Relaxed structures from a DFT study of Ca on In's site at the coherent twin boundary on (111) in InAs (F-43m)

They can include metastable forms and reference structures, such as a clean host or a free molecule. Learned potentials proposed many of the starting structures, and made any amorphous part.

A guest at one site (As120CaIn119, charge -1), relaxed in r2SCAN:
240
Lattice="12.9594 -7.4821 0 0 14.9643 0 0 0 35.287" pbc="T T T"
In 0.002 0.001 0.006
In 4.319 0.001 0.006
In 2.16 3.74 0.006
As 6.47 -3.733 2.636
As 10.77 -3.724 2.594
As 0.012 0.007 2.641
As 4.309 0.007 2.641
As 8.629 0.005 2.636
As 2.16 3.728 2.641
As 10.81 3.749 2.636
As 6.51 3.758 2.593
As 0.002 7.47 2.636
As 4.319 7.47 2.636
As 8.652 7.488 2.636
As 2.16 11.189 2.594
In 8.633 -4.98 3.514
In 12.916 -4.962 3.509
In 6.465 -1.238 3.532
In 10.789 -1.244 3.514
In 4.365 2.52 3.508
In 8.649 2.503 3.514
In 2.161 6.218 3.532
In 6.492 6.238 3.514
In 10.816 6.244 3.532
In 0.004 9.966 3.514
In 4.318 9.966 3.514
In 2.161 13.666 3.509
As 12.852 -4.925 6.108
As 4.429 2.557 6.107
As 2.161 13.593 6.108
As 6.459 -1.234 6.176
As 10.766 -1.221 6.155
As 8.68 2.512 6.155
As 12.955 2.452 6.156
As 2.161 6.21 6.176
As 10.823 6.248 6.176
As 6.515 6.261 6.155
As 4.326 9.934 6.156
As 8.601 9.994 6.156
In 10.772 -6.192 7.02
In 8.62 -2.482 7.039
In 12.91 -2.49 7.02
In 6.51 1.29 7.02
In 4.372 4.992 7.02
In 8.661 5.001 7.039
In 2.161 8.706 7.039
In 0.024 12.425 7.021
In 4.299 12.425 7.02
Ca 2.161 1.248 7.083
In 10.801 1.248 7.053
In 6.481 8.73 7.053
As 10.809 -6.224 9.692
As 8.638 -2.493 9.699
As 12.955 -2.507 9.692
As 10.8 1.247 9.709
As 6.471 1.258 9.691
As 4.325 4.975 9.692
As 8.642 4.989 9.699
As 2.16 8.727 9.699
As 6.48 8.729 9.709
As 0.014 12.473 9.692
As 4.306 12.473 9.692
As 2.16 1.247 9.877
In 8.649 -4.99 10.574
In 10.806 -1.254 10.574
In 2.16 -1.243 10.637
In 6.471 -1.242 10.558
In 0.004 2.492 10.637
In 4.316 2.492 10.637
In 8.631 2.492 10.574
In 2.16 6.225 10.558
In 6.473 6.228 10.574
In 10.808 6.24 10.558
In 0.003 9.985 10.574
In 4.317 9.985 10.574
As 8.637 -4.982 13.227
As 6.475 -1.244 13.214
As 10.794 -1.247 13.227
As 8.643 2.5 13.227
As 2.16 6.229 13.214
As 6.487 6.235 13.227
As 10.806 6.238 13.215
As 0.003 9.971 13.227
As 4.317 9.971 13.227
As 12.935 -4.973 13.28
As 4.345 2.509 13.28
As 2.16 13.688 13.28
In 6.474 -3.737 14.097
In 10.779 -3.73 14.135
In 0.001 0 14.113
In 4.319 0 14.113
In 8.633 0.003 14.097
In 2.16 3.74 14.113
In 10.806 3.745 14.097
In 6.5 3.752 14.135
In 0 7.475 14.097
In 4.32 7.475 14.097
In 8.646 7.485 14.097
In 2.16 11.2 14.135
As 6.477 -3.74 16.75
As 10.789 -3.735 16.779
As 4.322 -0.002 16.763
As 8.637 0.001 16.75
As 2.16 3.744 16.763
As 6.491 3.747 16.779
As 10.802 3.742 16.75
As 0 7.479 16.75
As 4.32 7.479 16.75
As 8.642 7.483 16.75
As 12.957 7.481 16.764
As 2.16 11.21 16.779
In 10.798 -6.235 17.638
In 8.628 -2.488 17.643
In 12.958 -2.493 17.638
In 2.16 1.247 17.635
In 6.481 1.247 17.638
In 10.799 1.247 17.627
In 4.321 4.989 17.638
In 8.65 4.994 17.643
In 2.16 8.716 17.643
In 6.479 8.729 17.627
In -0.001 12.468 17.638
In 4.32 12.468 17.638
As 10.798 -6.236 20.286
As 4.32 -2.495 20.286
As 8.634 -2.491 20.289
As 2.16 1.247 20.284
As 6.481 1.247 20.286
As 10.799 1.247 20.277
As -0.001 4.989 20.286
As 4.32 4.989 20.286
As 8.645 4.991 20.289
As 2.16 8.723 20.289
As 6.48 8.729 20.277
As -0.001 12.469 20.286
In 8.637 -4.988 21.161
In 2.159 -1.248 21.161
In 6.476 -1.246 21.169
In 10.798 -1.246 21.161
In -0.001 2.494 21.161
In 4.32 2.494 21.161
In 8.641 2.494 21.161
In 2.159 6.231 21.169
In 6.481 6.236 21.161
In 10.802 6.236 21.169
In -0.001 9.974 21.161
In 4.32 9.974 21.161
As 8.639 -4.988 23.806
As 2.16 -1.248 23.806
As 6.478 -1.247 23.812
As 10.798 -1.247 23.806
As -0.001 2.494 23.806
As 4.32 2.494 23.806
As 8.64 2.494 23.806
As 2.16 6.234 23.812
As 6.48 6.235 23.806
As 10.8 6.235 23.812
As 0 9.975 23.806
As 4.319 9.975 23.806
In 10.798 -3.741 24.694
In 0.001 0.001 24.693
In 4.317 0.001 24.693
In 8.639 0 24.694
In 12.958 -0.001 24.694
In 2.159 3.738 24.693
In 6.48 3.741 24.694
In 10.799 3.739 24.694
In 4.32 7.482 24.694
In 8.638 7.483 24.694
In 2.159 11.222 24.694
In 6.478 11.222 24.694
As 6.48 -3.742 27.346
As 10.799 -3.741 27.346
As 0.002 0.001 27.344
As 4.318 0.001 27.344
As 8.64 0 27.346
As 2.16 3.738 27.344
As 6.48 3.741 27.346
As 10.8 3.74 27.346
As -0.001 7.482 27.346
As 4.321 7.482 27.346
As 8.639 7.482 27.346
As 2.16 11.223 27.346
In 8.64 -4.988 28.23
In 2.16 -1.247 28.229
In 6.478 -1.246 28.222
In 10.8 -1.247 28.23
In 0 2.494 28.229
In 4.32 2.494 28.229
In 8.64 2.494 28.23
In 2.16 6.233 28.222
In 6.48 6.236 28.23
In 10.802 6.236 28.222
In 0 9.976 28.23
In 4.321 9.976 28.23
As 8.639 -4.988 30.87
As 2.16 -1.246 30.869
As 6.475 -1.245 30.86
As 10.799 -1.247 30.87
As 0.001 2.493 30.869
As 4.319 2.493 30.869
As 8.64 2.494 30.87
As 2.16 6.23 30.86
As 6.48 6.235 30.87
As 10.804 6.238 30.86
As 0 9.975 30.87
As 4.32 9.975 30.87
In 8.633 -2.49 31.745
In 8.647 4.992 31.745
In 2.16 8.721 31.745
In 10.8 -6.236 31.752
In 4.32 -2.493 31.752
In 2.16 1.247 31.759
In 6.479 1.246 31.752
In 10.8 1.247 31.758
In 0.001 4.988 31.752
In 4.319 4.988 31.752
In 6.48 8.729 31.758
In 0 12.471 31.752
As 10.804 -6.234 34.391
As 4.317 -2.491 34.391
As 8.623 -2.485 34.382
As 2.16 1.247 34.398
As 6.476 1.248 34.391
As 10.8 1.247 34.4
As 0.001 4.984 34.391
As 4.319 4.984 34.391
As 8.656 4.998 34.381
As 2.16 8.71 34.381
As 6.48 8.729 34.4
As 0.003 12.473 34.391
In 6.473 -3.739 35.283
In 10.784 -3.731 35.251
In 8.635 0.005 35.283
In 10.807 3.744 35.283
In 6.497 3.751 35.251
In -0.001 7.475 35.283
In 4.322 7.475 35.283
In 8.646 7.487 35.283
In 2.16 11.204 35.252

A guest at one site (As120CaIn119, charge -1), relaxed in r2SCAN:
240
Lattice="12.9594 -7.4821 0 0 14.9643 0 0 0 35.287" pbc="T T T"
In 4.32 0.005 0.002
In 2.164 3.739 0.003
In 6.476 3.739 0.002
As 10.794 -3.735 2.625
As 0.003 0.002 2.634
As 4.32 0.01 2.643
As 8.637 0.002 2.634
As 12.952 0.003 2.625
As 2.169 3.736 2.643
As 6.471 3.736 2.643
As 10.806 3.747 2.625
As 4.32 7.479 2.634
As 8.648 7.485 2.625
As 2.162 11.215 2.625
As 6.478 11.215 2.625
In 8.64 -4.988 3.516
In 12.953 -4.979 3.508
In 6.477 -1.257 3.508
In 10.797 -1.245 3.522
In 8.647 2.503 3.508
In 2.15 6.237 3.508
In 6.491 6.237 3.508
In 10.804 6.237 3.522
In 0.001 9.976 3.516
In 4.321 9.973 3.522
In 2.165 13.708 3.508
In 4.321 2.494 3.58
As 12.945 -4.977 6.139
As 6.479 -1.266 6.14
As 8.656 2.505 6.14
As 2.143 6.243 6.14
As 6.498 6.243 6.14
As 2.162 13.698 6.14
As 8.64 -4.988 6.153
As 10.798 -1.246 6.161
As 4.32 2.494 6.22
As 10.802 6.236 6.161
As 0.001 9.976 6.153
As 4.321 9.974 6.161
In 10.799 -6.232 7.048
In 8.639 -2.496 7.048
In 2.114 1.22 7.042
In 6.528 1.22 7.043
In 10.802 1.25 7.049
In 4.321 5.043 7.042
In 2.158 8.73 7.048
In 6.484 8.729 7.048
In 0.003 12.468 7.048
In 4.321 -2.496 7.059
In -0.001 4.99 7.059
In 8.643 4.99 7.059
As 2.023 1.168 9.646
As 6.617 1.168 9.646
As 4.32 5.147 9.646
As 4.32 -2.472 9.71
As 8.673 -2.524 9.699
As 10.842 1.233 9.699
As 0.019 4.977 9.71
As 8.621 4.977 9.71
As 12.926 4.958 9.699
As 10.758 8.715 9.699
As 2.151 8.773 9.699
As 6.489 8.773 9.699
Ca 4.32 2.494 10.525
In 8.64 -4.988 10.593
In 12.923 -5.023 10.562
In 6.528 -1.262 10.562
In 10.817 -1.258 10.573
In 8.676 2.459 10.562
In 10.782 6.224 10.573
In 2.171 6.283 10.562
In 6.468 6.283 10.562
In 0 9.976 10.593
In 4.32 9.996 10.573
In 2.112 13.703 10.562
As 8.64 -4.988 13.239
As 2.171 -1.242 13.221
As 6.47 -1.242 13.221
As 10.8 -1.247 13.224
As 0.01 2.5 13.221
As 8.63 2.5 13.221
As 2.159 6.223 13.221
As 6.481 6.223 13.221
As 10.8 6.235 13.224
As 0 9.976 13.239
As 4.32 9.976 13.224
As 4.32 2.494 13.338
In 6.477 -3.731 14.1
In 10.809 -3.744 14.1
In 0.007 0.003 14.091
In 4.32 0.019 14.147
In 8.633 0.003 14.091
In 2.176 3.731 14.147
In 6.463 3.731 14.147
In 10.789 3.738 14.1
In 0.007 7.474 14.1
In 4.32 7.474 14.091
In 8.632 7.474 14.1
In 2.163 11.233 14.1
As 0.003 0.001 16.747
As 8.637 0.001 16.747
As 4.32 7.479 16.747
As 10.797 -3.737 16.754
As 4.32 -0.024 16.793
As 12.955 0 16.754
As 10.802 3.745 16.754
As 2.139 3.753 16.793
As 6.501 3.753 16.793
As 8.644 7.482 16.754
As 2.162 11.219 16.754
As 6.477 11.219 16.754
In 10.803 -6.233 17.627
In 8.635 -2.492 17.627
In 2.161 1.247 17.635
In 6.478 1.247 17.635
In 10.795 1.25 17.627
In 4.319 4.986 17.635
In 2.159 8.724 17.627
In 6.48 8.724 17.627
In 0.004 12.472 17.627
In 12.943 -2.486 17.655
In 8.655 4.997 17.656
In 4.319 12.452 17.655
As 10.801 -6.234 20.279
As 8.637 -2.494 20.279
As 12.951 -2.49 20.301
As 2.158 1.246 20.287
As 6.481 1.246 20.287
As 10.798 1.248 20.279
As 4.319 4.99 20.287
As 8.647 4.993 20.301
As 2.159 8.727 20.279
As 6.48 8.727 20.279
As 0.001 12.471 20.279
As 4.319 12.46 20.301
In 8.639 -4.989 21.156
In 12.958 -4.989 21.163
In 6.48 -1.248 21.163
In 10.79 -1.243 21.167
In 4.319 2.494 21.16
In 8.64 2.493 21.163
In 2.159 6.236 21.163
In 6.479 6.236 21.163
In 10.807 6.239 21.167
In -0.001 9.976 21.156
In 4.319 9.966 21.167
In 2.159 13.716 21.163
As 8.639 -4.988 23.805
As 12.958 -4.989 23.81
As 6.48 -1.248 23.81
As 10.795 -1.245 23.813
As 4.319 2.494 23.807
As 8.64 2.493 23.81
As 2.159 6.236 23.81
As 6.479 6.236 23.81
As 10.803 6.237 23.813
As -0.001 9.976 23.805
As 4.319 9.972 23.813
As 2.159 13.716 23.81
In 10.797 -3.741 24.693
In 0.001 0.001 24.699
In 4.319 -0.001 24.692
In 8.636 0.001 24.699
In 12.958 0 24.693
In 2.159 3.741 24.692
In 6.479 3.741 24.692
In 10.8 3.741 24.693
In 4.319 7.479 24.699
In 8.639 7.482 24.693
In 2.159 11.222 24.693
In 6.479 11.222 24.693
As 6.48 -3.741 27.347
As 10.799 -3.741 27.347
As 4.32 0.001 27.347
As 2.16 3.741 27.347
As 6.479 3.741 27.347
As 10.799 3.741 27.347
As 0 7.482 27.347
As 8.639 7.482 27.347
As 2.159 11.223 27.347
As 0 0 27.352
As 8.639 0 27.352
As 4.32 7.482 27.352
In 8.64 -4.988 28.229
In 2.161 -1.247 28.229
In 6.479 -1.247 28.229
In 10.801 -1.247 28.229
In 0.001 2.495 28.229
In 4.32 2.494 28.229
In 8.639 2.495 28.229
In 2.159 6.234 28.229
In 6.48 6.234 28.229
In 10.799 6.235 28.229
In 0 9.976 28.229
In 4.32 9.977 28.229
As 8.639 -4.988 30.871
As 2.161 -1.246 30.871
As 6.478 -1.246 30.871
As 10.801 -1.248 30.871
As 0.001 2.495 30.871
As 4.319 2.494 30.872
As 8.638 2.495 30.871
As 2.16 6.234 30.871
As 6.479 6.234 30.871
As 10.797 6.234 30.871
As 0 9.976 30.871
As 4.319 9.978 30.871
In 10.801 -6.235 31.751
In 4.32 -2.492 31.757
In 8.639 -2.493 31.751
In 2.16 1.247 31.756
In 6.479 1.247 31.756
In 10.798 1.247 31.751
In 0.002 4.987 31.757
In 4.32 4.988 31.756
In 8.638 4.987 31.757
In 2.161 8.728 31.751
In 6.479 8.728 31.751
In 0.001 12.471 31.751
As 10.802 -6.233 34.392
As 4.32 -2.49 34.399
As 8.637 -2.492 34.392
As 2.16 1.247 34.397
As 6.48 1.247 34.397
As 10.797 1.249 34.392
As 0.004 4.986 34.399
As 4.32 4.988 34.397
As 8.636 4.986 34.399
As 2.16 8.726 34.392
As 6.48 8.726 34.392
As 0.003 12.472 34.392
In 10.797 -3.738 35.274
In 0 0 35.282
In 8.64 0 35.282
In 12.956 0.001 35.274
In 10.803 3.744 35.274
In 4.32 7.482 35.282
In 8.644 7.483 35.274
In 2.161 11.219 35.274
In 6.479 11.219 35.274

A guest at one site (As120CaIn119, charge -1), relaxed in r2SCAN:
240
Lattice="12.9594 -7.4821 0 0 14.9643 0 0 0 35.287" pbc="T T T"
In 0.014 0.009 0.003
In 8.626 0.009 0.003
In 4.32 7.467 0.003
As 10.763 -3.724 2.632
As 4.32 -0.131 2.58
As 0.019 0.011 2.646
As 8.621 0.011 2.647
As 12.927 0.024 2.632
As 2.048 3.806 2.58
As 6.593 3.807 2.58
As 10.837 3.758 2.632
As 4.32 7.461 2.647
As 8.673 7.506 2.632
As 2.156 11.183 2.632
As 6.485 11.183 2.632
In 8.64 -4.988 3.518
In 12.933 -4.951 3.49
In 6.463 -1.289 3.491
In 10.781 -1.235 3.512
Ca 4.321 2.493 3.531
In 8.668 2.531 3.491
In 2.115 6.241 3.491
In 6.526 6.241 3.491
In 10.82 6.247 3.512
In 0.001 9.976 3.518
In 4.321 9.954 3.512
In 2.178 13.675 3.491
As 8.641 -4.988 6.165
As 2.163 -1.235 6.153
As 6.479 -1.235 6.153
As 10.801 -1.247 6.163
As 0.013 2.489 6.153
As 8.629 2.49 6.153
As 2.171 6.227 6.153
As 6.471 6.228 6.153
As 10.801 6.235 6.163
As 0.001 9.976 6.165
As 4.321 9.976 6.163
As 4.321 2.494 6.324
In 10.811 -6.228 7.036
In 4.321 -2.486 7.035
In 8.631 -2.488 7.036
In 10.791 1.254 7.036
In 0.009 4.984 7.035
In 8.634 4.984 7.036
In 2.161 8.717 7.036
In 6.482 8.717 7.036
In 0.012 12.476 7.036
In 2.169 1.251 7.1
In 6.474 1.251 7.1
In 4.321 4.98 7.1
As 10.799 -6.236 9.699
As 4.321 -2.492 9.702
As 8.641 -2.496 9.699
As 10.802 1.246 9.699
As 0.003 4.986 9.702
As 8.638 4.986 9.702
As 2.16 8.73 9.699
As 6.481 8.73 9.699
As 0 12.468 9.699
As 2.139 1.234 9.752
As 6.502 1.234 9.751
As 4.321 5.012 9.752
In 8.64 -4.989 10.574
In 12.946 -4.985 10.599
In 6.483 -1.262 10.599
In 10.801 -1.249 10.574
In 4.32 2.493 10.563
In 8.654 2.497 10.599
In 2.15 6.244 10.599
In 6.491 6.244 10.599
In 10.799 6.233 10.574
In 0.001 9.975 10.574
In 4.32 9.977 10.574
In 2.157 13.702 10.599
As 8.641 -4.989 13.226
As 12.955 -4.984 13.244
As 6.48 -1.255 13.244
As 10.799 -1.247 13.226
As 4.321 2.493 13.221
As 8.646 2.498 13.244
As 2.154 6.237 13.244
As 6.488 6.237 13.244
As 10.802 6.235 13.226
As 0.001 9.975 13.226
As 4.321 9.974 13.226
As 2.162 13.709 13.244
In 10.794 -3.738 14.113
In 0 -0.001 14.108
In 4.32 0.003 14.109
In 8.641 -0.001 14.108
In 12.953 0.002 14.113
In 2.164 3.738 14.109
In 6.477 3.738 14.109
In 10.806 3.744 14.113
In 4.321 7.481 14.108
In 8.647 7.484 14.113
In 2.161 11.215 14.113
In 6.48 11.215 14.113
As 10.797 -3.74 16.76
As 0.001 -0.001 16.757
As 4.32 0 16.757
As 8.64 -0.001 16.757
As 12.957 0.001 16.76
As 2.161 3.74 16.757
As 6.48 3.74 16.757
As 10.803 3.742 16.76
As 4.32 7.481 16.757
As 8.643 7.483 16.76
As 2.16 11.219 16.76
As 6.481 11.219 16.76
In 10.802 -6.235 17.639
In 4.32 -2.496 17.634
In 8.638 -2.494 17.639
In 2.16 1.246 17.636
In 6.48 1.246 17.636
In 10.798 1.247 17.639
In 0 4.988 17.634
In 4.32 4.987 17.636
In 8.64 4.988 17.634
In 2.16 8.726 17.639
In 6.48 8.726 17.639
In 0.002 12.471 17.639
As 10.8 -6.235 20.284
As 4.32 -2.495 20.279
As 8.639 -2.494 20.284
As 2.16 1.247 20.282
As 6.48 1.247 20.282
As 10.799 1.247 20.284
As -0.001 4.988 20.279
As 4.32 4.988 20.282
As 8.64 4.988 20.279
As 2.16 8.728 20.284
As 6.48 8.728 20.284
As 0.001 12.47 20.284
In 8.639 -4.989 21.163
In 2.161 -1.248 21.162
In 6.478 -1.248 21.162
In 10.8 -1.248 21.163
In 0 2.495 21.162
In 4.319 2.494 21.162
In 8.639 2.495 21.162
In 2.159 6.233 21.162
In 6.48 6.233 21.162
In 10.799 6.234 21.163
In 0 9.976 21.163
In 4.319 9.976 21.163
As 8.639 -4.988 23.805
As 2.161 -1.248 23.804
As 6.477 -1.248 23.804
As 10.799 -1.247 23.805
As -0.001 2.496 23.804
As 4.319 2.494 23.804
As 8.639 2.496 23.804
As 2.157 6.234 23.804
As 6.481 6.234 23.804
As 10.799 6.235 23.805
As -0.001 9.976 23.805
As 4.319 9.977 23.805
In 6.479 -3.742 24.695
In 10.798 -3.741 24.694
In 0.001 0.001 24.686
In 4.319 0.001 24.694
In 8.637 0.001 24.686
In 2.16 3.74 24.694
In 6.478 3.74 24.694
In 10.799 3.741 24.694
In -0.001 7.483 24.695
In 4.319 7.48 24.686
In 8.639 7.483 24.694
In 2.158 11.223 24.694
As 6.479 -3.741 27.345
As 10.798 -3.74 27.345
As 0.004 0.004 27.334
As 4.319 0.002 27.344
As 8.634 0.004 27.334
As 2.16 3.741 27.344
As 6.478 3.741 27.344
As 10.799 3.742 27.345
As -0.001 7.483 27.345
As 4.319 7.477 27.334
As 8.639 7.483 27.345
As 2.159 11.223 27.344
In 8.639 -4.987 28.232
In 2.159 -1.245 28.227
In 6.48 -1.245 28.227
In 10.792 -1.242 28.219
In 0 2.494 28.227
In 4.32 2.495 28.234
In 8.638 2.494 28.227
In 2.161 6.236 28.227
In 6.478 6.236 28.227
In 10.806 6.24 28.219
In 0 9.977 28.232
In 4.319 9.969 28.219
As 8.639 -4.987 30.872
As 2.162 -1.244 30.864
As 6.476 -1.244 30.864
As 10.782 -1.236 30.854
As 0.003 2.496 30.864
As 4.319 2.495 30.872
As 8.635 2.496 30.864
As 2.16 6.232 30.864
As 6.478 6.232 30.864
As 10.816 6.246 30.854
As -0.001 9.977 30.872
As 4.319 9.957 30.854
In 12.942 -2.483 31.724
In 8.656 4.999 31.723
In 4.319 12.451 31.723
In 10.804 -6.229 31.756
In 8.632 -2.491 31.756
In 2.161 1.249 31.766
In 6.478 1.249 31.766
In 10.794 1.253 31.756
In 4.319 4.988 31.766
In 2.157 8.723 31.756
In 6.481 8.723 31.756
In 0.007 12.473 31.756
As 10.81 -6.229 34.397
As 8.629 -2.487 34.397
As 12.929 -2.476 34.352
As 2.171 1.254 34.401
As 6.468 1.254 34.401
As 10.789 1.254 34.397
As 4.319 4.976 34.401
As 8.67 5.006 34.352
As 2.16 8.718 34.397
As 6.479 8.718 34.397
As 4.319 12.436 34.352
As 0.01 12.477 34.397
In 10.792 -3.732 35.276
In 4.32 -0.053 35.267
In 12.948 0.003 35.276
In 2.114 3.769 35.267
In 6.526 3.769 35.267
In 10.807 3.751 35.276
In 8.651 7.485 35.276
In 2.164 11.214 35.276
In 6.476 11.213 35.276

A guest at one site (As120CaIn119, charge -1), relaxed in r2SCAN:
240
Lattice="12.9594 -7.4821 0 0 14.9643 0 0 0 35.287" pbc="T T T"
As 10.797 -3.743 2.636
As 4.315 -0.002 2.636
As 8.636 -0.001 2.621
As 12.956 -0.001 2.634
As 2.155 3.739 2.636
As 6.476 3.739 2.634
As 10.796 3.741 2.636
As 4.316 7.481 2.621
As 8.638 7.48 2.636
As 12.956 7.481 2.636
As 2.156 11.223 2.636
As 6.477 11.221 2.634
In 12.956 -4.991 3.526
In 6.48 -1.246 3.512
In 10.793 -1.246 3.512
In 4.316 2.493 3.52
In 8.636 2.488 3.512
In 12.956 2.493 3.52
In 2.161 6.236 3.512
In 6.473 6.236 3.512
In 10.798 6.235 3.526
In 4.317 9.971 3.512
In 8.637 9.975 3.52
In 2.155 13.717 3.527
As 6.488 -1.246 6.148
As 10.79 -1.241 6.148
As 8.635 2.482 6.148
As 2.165 6.241 6.148
As 6.467 6.236 6.148
As 4.321 9.965 6.148
As 12.958 -4.988 6.164
As 4.316 2.491 6.159
As 12.958 2.495 6.159
As 10.796 6.233 6.164
As 8.64 9.974 6.159
As 2.159 13.715 6.164
In 12.958 -2.479 7.021
In 8.624 4.979 7.021
In 4.332 12.461 7.021
In 8.642 -2.498 7.052
In 2.159 1.247 7.064
In 6.474 1.244 7.052
In 10.798 1.25 7.052
In 4.315 4.985 7.052
In 12.958 4.986 7.064
In 2.158 8.732 7.052
In 6.482 8.726 7.052
In 10.797 8.728 7.064
As 10.812 -6.243 9.708
As 4.351 -2.513 9.659
As 8.65 -2.5 9.701
As 2.148 1.239 9.708
As 6.47 1.239 9.701
As 10.799 1.258 9.701
As 0 5.023 9.659
As 4.309 4.982 9.701
As 8.609 4.969 9.658
As 2.161 8.74 9.701
As 6.49 8.721 9.701
As 0 12.483 9.708
In 8.654 -4.997 10.593
In 6.487 -1.257 10.581
In 10.803 -1.238 10.581
In 0 2.546 10.575
In 4.306 2.485 10.593
In 8.629 2.49 10.581
In 2.156 6.244 10.581
In 6.472 6.225 10.581
In 10.753 6.207 10.574
In 0 9.991 10.593
In 4.331 9.972 10.581
In 2.206 13.689 10.575
As 8.661 -4.999 13.235
As 2.275 -1.312 13.174
As 6.52 -1.263 13.224
As 10.797 -1.206 13.223
As 4.304 2.483 13.236
As 8.61 2.47 13.223
As 0.002 2.624 13.174
As 6.445 6.219 13.223
As 10.69 6.17 13.173
As 2.168 6.275 13.224
As 0.003 9.997 13.236
As 4.355 9.951 13.223
In 6.502 -3.752 14.101
In 10.818 -3.699 14.082
Ca 0.003 0 14.126
In 4.351 -0.036 14.082
In 8.642 0 14.112
In 6.463 3.73 14.101
In 10.757 3.734 14.082
In 2.146 3.783 14.082
In 8.614 7.446 14.081
In 0.003 7.504 14.101
In 4.323 7.482 14.112
In 2.207 11.216 14.082
As 10.803 -3.752 16.745
As 4.313 0.007 16.745
As 2.163 3.73 16.745
As 10.813 3.747 16.745
As 8.653 7.489 16.744
As 2.153 11.229 16.745
As 6.482 -3.74 16.752
As 8.643 0.001 16.761
As 6.484 3.742 16.752
As 0.004 7.482 16.752
As 4.323 7.482 16.761
As 0.004 0.001 16.922
In 4.315 -2.489 17.619
In 8.651 -2.501 17.625
In 6.473 1.244 17.625
In 10.805 1.258 17.625
In 0.003 4.98 17.619
In 4.315 4.981 17.625
In 8.651 4.993 17.619
In 2.161 8.74 17.625
In 6.493 8.726 17.625
In 10.809 -6.238 17.687
In 2.157 1.244 17.687
In 0.003 12.478 17.687
As 10.777 -6.219 20.33
As 4.32 -2.491 20.275
As 8.638 -2.492 20.279
As 10.805 1.243 20.279
As 2.188 1.263 20.33
As 6.486 1.253 20.28
As 0.003 4.986 20.275
As 4.328 4.99 20.28
As 8.646 4.991 20.274
As 2.161 8.726 20.28
As 6.48 8.735 20.279
As 0.003 12.442 20.33
In 8.622 -4.975 21.186
In 10.801 -1.251 21.153
In 2.162 -1.246 21.164
In 6.479 -1.242 21.153
In 0.003 2.495 21.164
In 4.343 2.507 21.187
In 8.647 2.497 21.153
In 2.164 6.231 21.154
In 6.487 6.24 21.153
In 10.803 6.236 21.164
In 0.003 9.954 21.186
In 4.318 9.979 21.153
As 8.631 -4.981 23.829
As 2.163 -1.247 23.814
As 6.48 -1.245 23.805
As 10.8 -1.248 23.805
As 0.001 2.497 23.814
As 4.331 2.501 23.83
As 8.643 2.496 23.805
As 2.162 6.235 23.805
As 6.482 6.237 23.805
As 10.799 6.235 23.814
As 0.001 9.965 23.829
As 4.32 9.978 23.805
In 6.471 -3.735 24.701
In 10.8 -3.739 24.695
In 0.001 0.001 24.693
In 4.322 0.001 24.695
In 8.641 0.001 24.689
In 2.162 3.743 24.695
In 6.49 3.748 24.701
In 10.8 3.741 24.695
In 0.001 7.472 24.701
In 4.321 7.483 24.689
In 8.639 7.483 24.695
In 2.162 11.223 24.695
As -0.001 0.001 27.35
As 8.639 0.001 27.347
As 4.319 7.483 27.347
As 6.475 -3.738 27.356
As 10.799 -3.74 27.351
As 4.32 0 27.351
As 2.159 3.742 27.351
As 6.483 3.744 27.356
As 10.798 3.741 27.351
As -0.001 7.478 27.356
As 8.638 7.483 27.351
As 2.16 11.224 27.351
In 8.638 -4.987 28.226
In 2.159 -1.246 28.229
In 6.48 -1.244 28.231
In 10.797 -1.247 28.231
In 0 2.495 28.229
In 4.32 2.495 28.226
In 8.641 2.494 28.231
In 2.162 6.235 28.231
In 6.479 6.238 28.231
In 10.799 6.236 28.229
In 0 9.976 28.226
In 4.318 9.976 28.231
As 12.957 -4.988 30.874
As 6.478 -1.247 30.875
As 10.796 -1.247 30.875
As 4.316 2.494 30.871
As 8.637 2.493 30.875
As 12.957 2.495 30.871
As 2.158 6.235 30.875
As 6.476 6.235 30.875
As 10.797 6.235 30.873
As 4.317 9.975 30.875
As 8.637 9.976 30.871
As 2.157 13.717 30.874
In 4.317 -2.494 31.754
In 8.637 -2.496 31.754
In 12.957 -2.494 31.754
In 2.158 1.247 31.754
In 6.476 1.248 31.754
In 10.798 1.248 31.754
In 4.317 4.986 31.754
In 8.637 4.988 31.754
In 12.957 4.988 31.754
In 2.156 8.73 31.754
In 6.479 8.73 31.754
In 10.797 8.729 31.754
As 8.637 -2.497 34.396
As 12.956 -2.495 34.398
As 2.156 1.246 34.398
As 6.474 1.247 34.396
As 10.797 1.248 34.396
As 4.315 4.985 34.396
As 8.636 4.987 34.398
As 12.956 4.988 34.398
As 2.155 8.73 34.396
As 6.478 8.729 34.396
As 10.796 8.728 34.398
As 4.316 12.469 34.398
In 10.797 -3.742 35.282
In 4.315 -0.001 35.282
In 8.636 -0.001 35.27
In 12.956 0 35.28
In 2.156 3.74 35.282
In 6.476 3.74 35.28
In 10.796 3.741 35.282
In 4.316 7.481 35.27
In 8.637 7.481 35.282
In 12.956 7.481 35.282
In 2.156 11.224 35.282
In 6.477 11.222 35.28
